Relaxed structures from a DFT study of the Σ5 (210)[001] symmetric tilt grain boundary in fcc Cu

They can include metastable forms and reference structures, such as a clean host or a free molecule. Learned potentials proposed many of the starting structures, and made any amorphous part.

One form of the boundary (Cu30), relaxed in r2SCAN:
{"group": "Cmcm", "cell": {"a": 3.576, "b": 7.995, "c": 24.686}, "sites": [["Cu", "4c", 0, 0.2618, 0.25], ["Cu", "8f", 0, 0.0449, 0.7041], ["Cu", "8f", 0, 0.0534, 0.1121], ["Cu", "8f", 0, 0.1504, 0.0157], ["Cu", "8f", 0, 0.2493, 0.5816], ["Cu", "8f", 0, 0.3465, 0.6823], ["Cu", "8f", 0, 0.3488, 0.1463], ["Cu", "8f", 0, 0.4502, 0.0487]]}

One form of the boundary (Cu148), relaxed in r2SCAN:
148
Lattice="5.3635 -3.9977 0 7.1513 7.9954 0 0 0 24.333" pbc="T T T"
Cu 8.046 3.601 0.046
Cu 2.676 -0.401 0.074
Cu 6.267 -0.37 0.051
Cu 4.463 3.577 0.101
Cu 11.625 3.589 0.102
Cu 4.477 -1.979 0.86
Cu 2.68 2.005 0.9
Cu 6.257 1.999 0.887
Cu 9.835 1.993 0.874
Cu 8.038 5.976 0.914
Cu 0.889 0.409 1.672
Cu 4.469 0.397 1.728
Cu 8.052 0.42 1.673
Cu 6.248 4.368 1.723
Cu 9.839 4.399 1.7
Cu 2.677 -1.186 2.44
Cu 6.254 -1.157 2.443
Cu 8.043 2.819 2.42
Cu 4.482 2.795 2.526
Cu 6.262 6.781 2.476
Cu 4.487 -2.749 3.258
Cu 2.682 1.168 3.288
Cu 6.22 1.226 3.328
Cu 9.884 1.199 3.294
Cu 7.999 5.136 3.325
Cu 0.828 -0.405 4.046
Cu 8.06 -0.373 4.031
Cu 9.931 3.61 4.088
Cu 4.467 -0.372 4.263
Cu 6.19 3.608 4.35
Cu 2.639 -1.949 4.719
Cu 8.086 2.104 4.675
Cu 6.316 -1.929 4.753
Cu 4.323 1.992 4.958
Cu 6.287 6.051 4.95
Cu 2.358 0.363 5.74
Cu 6.495 0.452 5.723
Cu 8.336 4.392 5.748
Cu 4.224 4.497 5.746
Cu 11.68 4.511 5.699
Cu 3.152 -1.796 6.97
Cu 5.649 -1.662 6.97
Cu 4.394 0.416 6.97
Cu 7.896 2.155 6.97
Cu 5.51 2.578 6.97
Cu 2.791 2.674 6.97
Cu 10.223 2.892 6.97
Cu 6.315 4.777 6.97
Cu 7.824 6.788 6.97
Cu 2.358 0.363 8.201
Cu 6.495 0.452 8.217
Cu 8.336 4.392 8.192
Cu 4.224 4.497 8.195
Cu 11.68 4.511 8.241
Cu 4.323 1.992 8.982
Cu 6.287 6.051 8.99
Cu 2.639 -1.949 9.221
Cu 6.316 -1.929 9.188
Cu 8.086 2.104 9.266
Cu 6.19 3.608 9.591
Cu 4.467 -0.372 9.677
Cu 0.828 -0.405 9.894
Cu 8.06 -0.373 9.909
Cu 9.931 3.61 9.853
Cu 6.22 1.226 10.613
Cu 9.884 1.199 10.647
Cu 7.999 5.136 10.615
Cu 4.487 -2.749 10.682
Cu 2.682 1.168 10.652
Cu 4.482 2.795 11.415
Cu 2.677 -1.186 11.5
Cu 6.254 -1.157 11.498
Cu 8.043 2.819 11.521
Cu 6.262 6.781 11.464
Cu 4.469 0.397 12.212
Cu 6.248 4.368 12.217
Cu 9.839 4.399 12.24
Cu 0.889 0.409 12.268
Cu 8.052 0.42 12.267
Cu 2.68 2.005 13.04
Cu 8.038 5.976 13.027
Cu 4.477 -1.979 13.08
Cu 6.257 1.999 13.053
Cu 9.835 1.993 13.067
Cu 4.463 3.577 13.84
Cu 11.625 3.589 13.839
Cu 2.676 -0.401 13.866
Cu 6.267 -0.37 13.889
Cu 8.046 3.601 13.894
Cu 6.253 -2.783 14.642
Cu 4.472 1.178 14.586
Cu 6.261 5.155 14.609
Cu 9.838 5.183 14.607
Cu 8.033 1.202 14.692
Cu 8.028 6.747 15.425
Cu 4.516 -1.138 15.492
Cu 2.631 2.798 15.46
Cu 6.295 2.771 15.494
Cu 9.833 2.83 15.455
Cu 4.454 4.371 16.197
Cu 11.686 4.403 16.212
Cu 2.584 0.388 16.254
Cu 8.048 4.37 16.43
Cu 6.325 0.39 16.516
Cu 4.429 1.894 16.841
Cu 6.199 5.926 16.919
Cu 9.876 5.947 16.886
Cu 6.228 -2.053 17.117
Cu 8.192 2.006 17.125
Cu 0.835 -0.513 17.866
Cu 8.29 -0.5 17.912
Cu 4.179 -0.394 17.914
Cu 6.02 3.546 17.89
Cu 10.157 3.635 17.906
Cu 4.69 -2.791 19.137
Cu 6.2 -0.779 19.137
Cu 2.291 1.106 19.137
Cu 9.724 1.323 19.137
Cu 7.005 1.42 19.137
Cu 4.619 1.843 19.137
Cu 8.121 3.582 19.137
Cu 6.866 5.659 19.137
Cu 9.363 5.794 19.137
Cu 0.835 -0.513 20.408
Cu 8.29 -0.5 20.361
Cu 4.179 -0.394 20.359
Cu 6.02 3.546 20.383
Cu 10.157 3.635 20.367
Cu 8.192 2.006 21.149
Cu 6.228 -2.053 21.156
Cu 4.429 1.894 21.432
Cu 6.199 5.926 21.354
Cu 9.876 5.947 21.388
Cu 6.325 0.39 21.757
Cu 8.048 4.37 21.844
Cu 2.584 0.388 22.019
Cu 4.454 4.371 22.076
Cu 11.686 4.403 22.061
Cu 4.516 -1.138 22.782
Cu 2.631 2.798 22.813
Cu 6.295 2.771 22.779
Cu 9.833 2.83 22.818
Cu 8.028 6.747 22.849
Cu 6.253 -2.783 23.631
Cu 8.033 1.202 23.581
Cu 4.472 1.178 23.687
Cu 6.261 5.155 23.664
Cu 9.838 5.183 23.667

One form of the boundary (Cu208), relaxed in r2SCAN:
208
Lattice="5.3635 -3.9977 0 8.9391 11.9931 0 0 0 24.3904" pbc="T T T"
Cu 3.57 -2.381 0.009
Cu 1.777 1.596 0.011
Cu 8.938 1.586 0.023
Cu 7.158 5.602 0.039
Cu 10.732 5.581 0.072
Cu 8.944 9.587 0.065
Cu 0 0 0.838
Cu 3.579 0.012 0.818
Cu 7.131 0.002 0.787
Cu 5.383 4.014 0.83
Cu 8.92 3.982 0.846
Cu 7.172 7.994 0.89
Cu 10.724 7.983 0.858
Cu 5.359 -1.592 1.612
Cu 3.571 2.415 1.604
Cu 7.144 2.393 1.637
Cu 5.365 6.409 1.653
Cu 8.936 6.37 1.702
Cu 12.526 6.4 1.665
Cu 10.733 10.377 1.667
Cu 1.799 0.798 2.399
Cu 5.356 0.816 2.365
Cu 8.921 0.828 2.386
Cu 10.704 4.813 2.415
Cu 12.508 8.81 2.38
Cu 7.162 4.788 2.474
Cu 8.985 8.789 2.484
Cu 3.547 -0.843 3.248
Cu 7.154 -0.756 3.189
Cu 5.356 3.161 3.215
Cu 9.005 11.198 3.239
Cu 8.888 3.208 3.287
Cu 7.195 7.177 3.265
Cu 10.69 7.174 3.298
Cu 5.45 -2.386 4.016
Cu 3.517 1.604 3.975
Cu 5.361 5.601 3.984
Cu 7.208 9.599 4.011
Cu 7.136 1.609 4.181
Cu 10.712 9.619 4.247
Cu 8.867 5.575 4.316
Cu 12.56 8.077 4.633
Cu 5.313 0.049 4.664
Cu 3.621 4.057 4.698
Cu 10.768 4.067 4.662
Cu 1.835 0.07 4.87
Cu 6.972 3.949 4.892
Cu 8.896 8.01 4.912
Cu 7.204 -1.487 5.628
Cu 3.864 -1.635 5.708
Cu 5.029 2.35 5.695
Cu 9.155 2.422 5.689
Cu 6.862 6.437 5.714
Cu 11.001 6.413 5.681
Cu 8.793 10.51 5.68
Cu 5.779 -3.049 6.936
Cu 1.884 -1.095 6.936
Cu 5.771 0.104 6.936
Cu 8.341 0.262 6.936
Cu 3.357 0.854 6.936
Cu 7.049 2.29 6.936
Cu 10.424 4.246 6.936
Cu 8.05 4.471 6.936
Cu 5.443 4.63 6.936
Cu 8.956 6.599 6.936
Cu 12.497 8.004 6.936
Cu 10.174 8.658 6.936
Cu 7.445 8.76 6.936
Cu 3.864 -1.635 8.164
Cu 7.204 -1.487 8.243
Cu 5.029 2.35 8.176
Cu 9.155 2.422 8.182
Cu 6.862 6.437 8.157
Cu 11.001 6.413 8.19
Cu 8.793 10.51 8.191
Cu 1.835 0.07 9.001
Cu 6.972 3.949 8.979
Cu 8.896 8.01 8.959
Cu 5.313 0.049 9.208
Cu 3.621 4.057 9.173
Cu 10.768 4.067 9.209
Cu 12.56 8.077 9.238
Cu 8.867 5.575 9.556
Cu 10.712 9.619 9.624
Cu 7.136 1.609 9.69
Cu 5.45 -2.386 9.855
Cu 3.517 1.604 9.897
Cu 5.361 5.601 9.887
Cu 7.208 9.599 9.86
Cu 3.547 -0.843 10.623
Cu 8.888 3.208 10.584
Cu 7.195 7.177 10.606
Cu 10.69 7.174 10.573
Cu 9.005 11.198 10.632
Cu 7.154 -0.756 10.682
Cu 5.356 3.161 10.656
Cu 7.162 4.788 11.398
Cu 8.985 8.789 11.387
Cu 1.799 0.798 11.473
Cu 5.356 0.816 11.506
Cu 8.921 0.828 11.485
Cu 10.704 4.813 11.457
Cu 12.508 8.81 11.492
Cu 7.144 2.393 12.234
Cu 5.365 6.409 12.218
Cu 8.936 6.37 12.169
Cu 12.526 6.4 12.206
Cu 10.733 10.377 12.205
Cu 5.359 -1.592 12.26
Cu 3.571 2.415 12.267
Cu 0 0 13.033
Cu 5.383 4.014 13.041
Cu 8.92 3.982 13.025
Cu 7.172 7.994 12.982
Cu 10.724 7.983 13.013
Cu 3.579 0.012 13.053
Cu 7.131 0.002 13.085
Cu 8.938 1.586 13.849
Cu 7.158 5.602 13.833
Cu 10.732 5.581 13.799
Cu 8.944 9.587 13.807
Cu 3.57 -2.381 13.862
Cu 1.777 1.596 13.861
Cu 5.367 1.625 13.898
Cu 1.795 -0.815 14.575
Cu 3.598 3.182 14.61
Cu 5.381 7.167 14.581
Cu 8.947 7.18 14.561
Cu 12.504 7.197 14.594
Cu 5.318 -0.793 14.679
Cu 7.14 3.208 14.669
Cu 5.298 -3.202 15.434
Cu 8.946 4.835 15.411
Cu 7.149 8.752 15.385
Cu 10.756 8.838 15.443
Cu 3.613 0.821 15.493
Cu 7.108 0.819 15.46
Cu 5.414 4.787 15.482
Cu 7.094 -1.603 16.207
Cu 8.942 2.394 16.179
Cu 10.786 6.392 16.17
Cu 8.852 10.381 16.211
Cu 3.59 -1.624 16.442
Cu 7.166 6.386 16.376
Cu 5.436 2.42 16.511
Cu 1.742 -0.081 16.828
Cu 3.534 3.928 16.857
Cu 10.681 3.938 16.893
Cu 8.99 7.946 16.859
Cu 5.407 -0.015 17.108
Cu 7.33 4.046 17.088
Cu 12.468 7.925 17.065
Cu 7.099 9.482 17.824
Cu 5.51 -2.515 17.876
Cu 3.302 1.582 17.876
Cu 7.44 1.558 17.909
Cu 5.148 5.574 17.884
Cu 9.274 5.645 17.89
Cu 10.438 9.631 17.903
Cu 6.857 -0.765 19.131
Cu 4.129 -0.663 19.131
Cu 1.806 -0.009 19.131
Cu 5.346 1.396 19.131
Cu 8.859 3.366 19.131
Cu 6.253 3.524 19.131
Cu 3.879 3.75 19.131
Cu 7.254 5.705 19.131
Cu 10.946 7.142 19.131
Cu 5.961 7.733 19.131
Cu 8.532 7.891 19.131
Cu 12.418 9.09 19.131
Cu 8.524 11.045 19.131
Cu 5.51 -2.515 20.386
Cu 3.302 1.582 20.386
Cu 7.44 1.558 20.352
Cu 5.148 5.574 20.377
Cu 9.274 5.645 20.372
Cu 7.099 9.482 20.438
Cu 10.438 9.631 20.359
Cu 5.407 -0.015 21.154
Cu 7.33 4.046 21.174
Cu 12.468 7.925 21.196
Cu 1.742 -0.081 21.433
Cu 3.534 3.928 21.405
Cu 10.681 3.938 21.369
Cu 8.99 7.946 21.403
Cu 3.59 -1.624 21.82
Cu 5.436 2.42 21.751
Cu 7.166 6.386 21.886
Cu 7.094 -1.603 22.055
Cu 8.942 2.394 22.083
Cu 10.786 6.392 22.092
Cu 8.852 10.381 22.051
Cu 5.298 -3.202 22.827
Cu 3.613 0.821 22.768
Cu 7.108 0.819 22.801
Cu 5.414 4.787 22.78
Cu 10.756 8.838 22.818
Cu 8.946 4.835 22.851
Cu 7.149 8.752 22.877
Cu 5.318 -0.793 23.582
Cu 7.14 3.208 23.593
Cu 1.795 -0.815 23.687
Cu 3.598 3.182 23.652
Cu 5.381 7.167 23.681
Cu 8.947 7.18 23.701
Cu 12.504 7.197 23.668
Cu 5.367 1.625 24.364

One form of the boundary (Cu30), relaxed in r2SCAN:
{"group": "Cmcm", "cell": {"a": 3.576, "b": 7.995, "c": 24.686}, "sites": [["Cu", "4c", 0, 0.2382, 0.75], ["Cu", "8f", 0, 0.0498, 0.5487], ["Cu", "8f", 0, 0.1513, 0.6463], ["Cu", "8f", 0, 0.1535, 0.1823], ["Cu", "8f", 0, 0.2507, 0.0816], ["Cu", "8f", 0, 0.3496, 0.5157], ["Cu", "8f", 0, 0.4466, 0.6121], ["Cu", "8f", 0, 0.4551, 0.2041]]}

One form of the boundary (Cu62), relaxed in r2SCAN:
62
Lattice="5.3635 3.9977 0 -1.7878 3.9977 0 0 0 25.363" pbc="T T T"
Cu 0.886 1.598 0.606
Cu 2.689 5.597 0.555
Cu 0.876 4.003 1.346
Cu 4.489 3.996 1.388
Cu -0.908 2.413 2.178
Cu 2.696 2.378 2.165
Cu 2.693 4.767 2.917
Cu 0.879 0.808 3.087
Cu 0.911 3.244 3.679
Cu 2.661 7.211 3.824
Cu 1.053 5.539 4.521
Cu 4.311 5.554 4.519
Cu 0.898 2.195 5.717
Cu -1.036 3.812 5.717
Cu 2.739 3.903 5.717
Cu 1.053 5.539 6.913
Cu 4.311 5.554 6.916
Cu 2.661 7.211 7.611
Cu 0.911 3.244 7.755
Cu 0.879 0.808 8.348
Cu 2.693 4.767 8.517
Cu -0.908 2.413 9.256
Cu 2.696 2.378 9.27
Cu 4.489 3.996 10.047
Cu 0.876 4.003 10.088
Cu 0.886 1.598 10.829
Cu 2.689 5.597 10.88
Cu -0.9 3.199 11.67
Cu 2.688 3.193 11.652
Cu 4.476 4.797 12.446
Cu 0.888 4.802 12.465
Cu 0.887 2.399 13.236
Cu 2.69 6.397 13.287
Cu 2.7 3.993 14.028
Cu -0.913 4 14.069
Cu 0.88 5.617 14.846
Cu 4.483 5.582 14.86
Cu 0.883 3.228 15.599
Cu 2.696 7.187 15.768
Cu 2.665 4.751 16.361
Cu 0.914 0.785 16.505
Cu -0.735 2.441 17.2
Cu 2.523 2.456 17.203
Cu 0.837 4.093 18.399
Cu 4.611 4.183 18.399
Cu 2.678 5.801 18.399
Cu -0.735 2.441 19.597
Cu 2.523 2.456 19.595
Cu 0.914 0.785 20.292
Cu 2.665 4.751 20.437
Cu 2.696 7.187 21.029
Cu 0.883 3.228 21.199
Cu 4.483 5.582 21.938
Cu 0.88 5.617 21.951
Cu -0.913 4 22.729
Cu 2.7 3.993 22.77
Cu 2.69 6.397 23.51
Cu 0.887 2.399 23.562
Cu 0.888 4.802 24.333
Cu 4.476 4.797 24.351
Cu -0.9 3.199 25.128
Cu 2.688 3.193 25.146

One form of the boundary (Cu182), relaxed in r2SCAN:
182
Lattice="7.1513 0 0 1.7878 11.9931 0 0 0 24.8945" pbc="T T T"
Cu 3.57 2.786 0.024
Cu 7.157 2.791 0.02
Cu 1.792 6.804 0
Cu 5.36 6.797 0.016
Cu 3.576 10.793 0.004
Cu 7.151 10.799 0.015
Cu 1.788 1.194 0.795
Cu 5.363 1.2 0.806
Cu 3.579 5.197 0.794
Cu 7.147 5.189 0.81
Cu 1.782 9.202 0.79
Cu 5.37 9.207 0.787
Cu 1.789 3.593 1.643
Cu 5.362 3.585 1.599
Cu 3.581 7.613 1.595
Cu 7.146 7.61 1.583
Cu 1.794 11.591 1.613
Cu 5.357 11.59 1.615
Cu 1.789 6.027 2.343
Cu 3.552 1.99 2.43
Cu 7.174 1.991 2.429
Cu 5.362 6.01 2.398
Cu 3.574 9.999 2.424
Cu 7.153 9.992 2.423
Cu 1.789 0.42 3.206
Cu 5.362 0.392 3.183
Cu 3.6 4.417 3.166
Cu 7.127 4.415 3.172
Cu 1.788 8.414 3.184
Cu 5.364 8.427 3.181
Cu 5.362 2.737 3.954
Cu 3.594 6.823 3.995
Cu 7.134 6.827 3.988
Cu 1.788 10.766 4.03
Cu 5.363 10.763 4.037
Cu 1.789 2.803 4.111
Cu 1.787 5.302 4.639
Cu 3.582 1.187 4.901
Cu 7.144 1.189 4.898
Cu 5.365 5.278 4.856
Cu 3.569 9.203 4.921
Cu 7.158 9.212 4.921
Cu 3.732 3.598 5.456
Cu 6.995 3.596 5.458
Cu 1.785 7.617 5.484
Cu 5.367 7.644 5.489
Cu 3.573 11.583 5.484
Cu 7.154 11.602 5.487
Cu 1.786 1.844 6.629
Cu 5.362 1.965 6.629
Cu 1.788 4.223 6.629
Cu 3.584 6.066 6.629
Cu 7.143 6.062 6.629
Cu 1.785 10.045 6.629
Cu 5.366 10.06 6.629
Cu 3.732 3.598 7.801
Cu 6.995 3.596 7.8
Cu 1.785 7.617 7.773
Cu 5.367 7.644 7.768
Cu 3.573 11.583 7.773
Cu 7.154 11.602 7.771
Cu 3.569 9.203 8.336
Cu 7.158 9.212 8.337
Cu 3.582 1.187 8.357
Cu 7.144 1.189 8.359
Cu 5.365 5.278 8.401
Cu 1.787 5.302 8.618
Cu 1.789 2.803 9.146
Cu 1.788 10.766 9.228
Cu 5.363 10.763 9.22
Cu 5.362 2.737 9.303
Cu 3.594 6.823 9.263
Cu 7.134 6.827 9.269
Cu 1.789 0.42 10.052
Cu 5.362 0.392 10.075
Cu 3.6 4.417 10.091
Cu 7.127 4.415 10.086
Cu 1.788 8.414 10.073
Cu 5.364 8.427 10.077
Cu 3.552 1.99 10.827
Cu 7.174 1.991 10.828
Cu 3.574 9.999 10.833
Cu 7.153 9.992 10.834
Cu 1.789 6.027 10.915
Cu 5.362 6.01 10.859
Cu 1.789 3.593 11.615
Cu 1.794 11.591 11.645
Cu 5.357 11.59 11.642
Cu 5.362 3.585 11.658
Cu 3.581 7.613 11.662
Cu 7.146 7.61 11.674
Cu 7.147 5.189 12.447
Cu 1.788 1.194 12.462
Cu 5.363 1.2 12.452
Cu 3.579 5.197 12.464
Cu 1.782 9.202 12.468
Cu 5.37 9.207 12.471
Cu 3.57 2.786 13.234
Cu 7.157 2.791 13.237
Cu 5.36 6.797 13.241
Cu 7.151 10.799 13.242
Cu 1.792 6.804 13.258
Cu 3.576 10.793 13.253
Cu 1.793 4.383 14.031
Cu 5.358 4.38 14.043
Cu 3.577 8.408 14.047
Cu 3.582 0.403 14.062
Cu 7.145 0.402 14.06
Cu 7.15 8.4 14.09
Cu 3.577 5.983 14.846
Cu 7.15 5.967 14.79
Cu 1.786 2.001 14.871
Cu 5.366 1.994 14.872
Cu 1.765 10.002 14.877
Cu 5.387 10.003 14.878
Cu 3.575 3.566 15.628
Cu 7.151 3.58 15.631
Cu 1.812 7.578 15.619
Cu 5.339 7.576 15.613
Cu 3.577 11.601 15.63
Cu 7.151 11.574 15.653
Cu 1.806 5.166 16.436
Cu 5.345 5.17 16.442
Cu 3.577 9.256 16.401
Cu 3.576 1.23 16.484
Cu 7.151 1.227 16.477
Cu 7.15 9.19 16.559
Cu 7.152 6.691 17.086
Cu 3.575 6.715 17.303
Cu 1.795 10.804 17.345
Cu 5.357 10.806 17.348
Cu 1.781 2.781 17.368
Cu 5.37 2.79 17.368
Cu 1.785 0.391 17.934
Cu 5.367 0.41 17.931
Cu 3.572 4.349 17.937
Cu 7.154 4.376 17.931
Cu 1.945 8.398 17.905
Cu 5.207 8.395 17.904
Cu 3.573 1.933 19.076
Cu 7.154 1.948 19.076
Cu 1.796 5.931 19.076
Cu 5.355 5.927 19.076
Cu 7.151 7.77 19.076
Cu 3.577 10.028 19.076
Cu 7.153 10.149 19.076
Cu 1.785 0.391 20.218
Cu 5.367 0.41 20.221
Cu 3.572 4.349 20.215
Cu 7.154 4.376 20.221
Cu 1.945 8.398 20.247
Cu 5.207 8.395 20.248
Cu 1.781 2.781 20.784
Cu 5.37 2.79 20.784
Cu 3.575 6.715 20.849
Cu 1.795 10.804 20.807
Cu 5.357 10.806 20.804
Cu 7.152 6.691 21.065
Cu 7.15 9.19 21.593
Cu 3.576 1.23 21.667
Cu 7.151 1.227 21.675
Cu 1.806 5.166 21.716
Cu 5.345 5.17 21.71
Cu 3.577 9.256 21.751
Cu 3.575 3.566 22.524
Cu 7.151 3.58 22.521
Cu 1.812 7.578 22.533
Cu 5.339 7.576 22.538
Cu 3.577 11.601 22.522
Cu 7.151 11.574 22.499
Cu 1.786 2.001 23.281
Cu 5.366 1.994 23.28
Cu 3.577 5.983 23.306
Cu 1.765 10.002 23.275
Cu 5.387 10.003 23.274
Cu 7.15 5.967 23.362
Cu 3.582 0.403 24.09
Cu 7.145 0.402 24.092
Cu 1.793 4.383 24.121
Cu 5.358 4.38 24.109
Cu 3.577 8.408 24.105
Cu 7.15 8.4 24.062

The boundary's supercell (Cu180), relaxed in r2SCAN:
180
Lattice="10.727 0 0 3.5757 7.9954 0 0 0 24.6857" pbc="T T T"
Cu 0.896 0.8 0.115
Cu 4.471 0.8 0.115
Cu 8.046 0.8 0.115
Cu 2.683 4.798 0.115
Cu 6.259 4.798 0.115
Cu 9.835 4.797 0.114
Cu 4.469 3.202 0.892
Cu 8.045 3.202 0.892
Cu 11.621 3.202 0.892
Cu 6.257 7.2 0.892
Cu 9.833 7.2 0.891
Cu 13.409 7.2 0.891
Cu 2.683 1.596 1.707
Cu 6.259 1.596 1.707
Cu 9.834 1.596 1.706
Cu 4.471 5.594 1.708
Cu 8.046 5.593 1.708
Cu 11.622 5.593 1.707
Cu 2.684 3.994 2.519
Cu 6.26 3.994 2.52
Cu 9.835 3.994 2.52
Cu 4.472 7.992 2.519
Cu 8.047 7.992 2.52
Cu 11.623 7.992 2.519
Cu 4.472 2.414 3.271
Cu 8.047 2.414 3.27
Cu 11.624 2.414 3.271
Cu 6.259 6.411 3.271
Cu 9.835 6.412 3.271
Cu 13.411 6.412 3.271
Cu 2.683 0.774 4.112
Cu 6.259 0.775 4.113
Cu 9.835 0.774 4.113
Cu 4.472 4.771 4.112
Cu 8.047 4.772 4.112
Cu 11.624 4.772 4.113
Cu 2.684 3.206 4.999
Cu 6.26 3.206 4.998
Cu 9.836 3.206 4.999
Cu 4.472 7.204 4.998
Cu 8.048 7.204 4.999
Cu 11.625 7.205 4.999
Cu 0.898 1.618 5.541
Cu 4.472 1.618 5.541
Cu 8.048 1.62 5.541
Cu 2.687 5.616 5.541
Cu 6.261 5.616 5.541
Cu 9.838 5.616 5.54
Cu 2.683 0.068 6.675
Cu 6.261 0.068 6.676
Cu 9.835 0.066 6.674
Cu 4.472 4.063 6.675
Cu 8.047 4.065 6.675
Cu 11.623 4.064 6.674
Cu 0.896 1.615 7.808
Cu 4.473 1.615 7.808
Cu 8.049 1.615 7.809
Cu 2.684 5.613 7.808
Cu 6.259 5.611 7.809
Cu 9.836 5.614 7.808
Cu 9.835 3.203 8.349
Cu 4.472 7.2 8.348
Cu 8.047 7.2 8.349
Cu 2.683 3.202 8.35
Cu 6.26 3.202 8.351
Cu 11.623 7.201 8.351
Cu 2.682 0.77 9.236
Cu 6.259 0.77 9.237
Cu 9.834 0.77 9.237
Cu 4.469 4.767 9.236
Cu 8.046 4.768 9.236
Cu 11.622 4.768 9.237
Cu 4.47 2.41 10.078
Cu 8.047 2.41 10.078
Cu 11.622 2.41 10.078
Cu 6.259 6.407 10.078
Cu 9.834 6.408 10.079
Cu 13.409 6.407 10.079
Cu 2.682 3.991 10.83
Cu 6.259 3.989 10.829
Cu 9.834 3.989 10.829
Cu 4.47 7.988 10.829
Cu 8.047 7.988 10.829
Cu 11.622 7.988 10.83
Cu 2.682 1.592 11.641
Cu 6.257 1.592 11.642
Cu 9.833 1.591 11.643
Cu 4.469 5.589 11.642
Cu 8.046 5.589 11.642
Cu 11.621 5.589 11.643
Cu 4.468 3.198 12.457
Cu 8.044 3.197 12.458
Cu 11.62 3.198 12.458
Cu 6.256 7.195 12.458
Cu 9.832 7.196 12.458
Cu 13.406 7.196 12.457
Cu 0.894 0.796 13.234
Cu 4.47 0.796 13.234
Cu 8.046 0.795 13.234
Cu 2.682 4.793 13.235
Cu 6.258 4.793 13.235
Cu 9.834 4.793 13.235
Cu 2.68 2.402 14.049
Cu 4.469 6.4 14.049
Cu 8.044 6.399 14.05
Cu 6.257 2.402 14.05
Cu 9.832 2.401 14.051
Cu 11.62 6.399 14.05
Cu 2.679 0.003 14.862
Cu 6.256 0.004 14.863
Cu 9.831 0.003 14.862
Cu 4.468 4.001 14.862
Cu 8.043 4.001 14.863
Cu 11.618 4.001 14.862
Cu 0.892 1.584 15.614
Cu 4.467 1.584 15.614
Cu 8.044 1.584 15.614
Cu 2.679 5.582 15.614
Cu 6.256 5.581 15.613
Cu 9.831 5.582 15.614
Cu 2.678 3.224 16.456
Cu 6.256 3.224 16.455
Cu 9.831 3.224 16.455
Cu 4.468 7.221 16.456
Cu 8.043 7.221 16.455
Cu 11.619 7.221 16.455
Cu 2.678 0.79 17.342
Cu 6.254 0.791 17.342
Cu 9.831 0.791 17.341
Cu 4.466 4.789 17.342
Cu 8.043 4.79 17.341
Cu 11.619 4.789 17.341
Cu 4.465 2.38 17.883
Cu 8.042 2.38 17.884
Cu 11.616 2.379 17.883
Cu 6.255 6.376 17.884
Cu 9.83 6.378 17.884
Cu 13.405 6.377 17.884
Cu 2.679 3.931 19.017
Cu 6.256 3.931 19.018
Cu 9.83 3.932 19.018
Cu 4.468 7.929 19.017
Cu 8.042 7.927 19.019
Cu 11.619 7.928 19.018
Cu 4.466 2.381 20.151
Cu 8.043 2.384 20.151
Cu 11.619 2.383 20.151
Cu 6.254 6.381 20.152
Cu 9.83 6.38 20.151
Cu 13.407 6.381 20.151
Cu 2.679 0.795 20.694
Cu 6.256 0.795 20.692
Cu 9.831 0.796 20.691
Cu 4.468 4.792 20.692
Cu 8.042 4.793 20.694
Cu 11.62 4.793 20.693
Cu 2.68 3.228 21.579
Cu 6.256 3.227 21.579
Cu 9.833 3.228 21.579
Cu 4.468 7.225 21.58
Cu 8.044 7.225 21.579
Cu 11.62 7.225 21.579
Cu 0.894 1.588 22.422
Cu 4.469 1.588 22.421
Cu 8.044 1.588 22.421
Cu 2.681 5.586 22.421
Cu 6.256 5.585 22.421
Cu 9.832 5.586 22.421
Cu 2.681 0.008 23.173
Cu 6.256 0.007 23.172
Cu 9.832 0.008 23.172
Cu 4.469 4.006 23.172
Cu 8.044 4.006 23.172
Cu 11.621 4.005 23.172
Cu 2.682 2.406 23.986
Cu 6.257 2.406 23.985
Cu 9.833 2.406 23.985
Cu 4.47 6.405 23.985
Cu 8.045 6.403 23.984
Cu 11.62 6.403 23.984
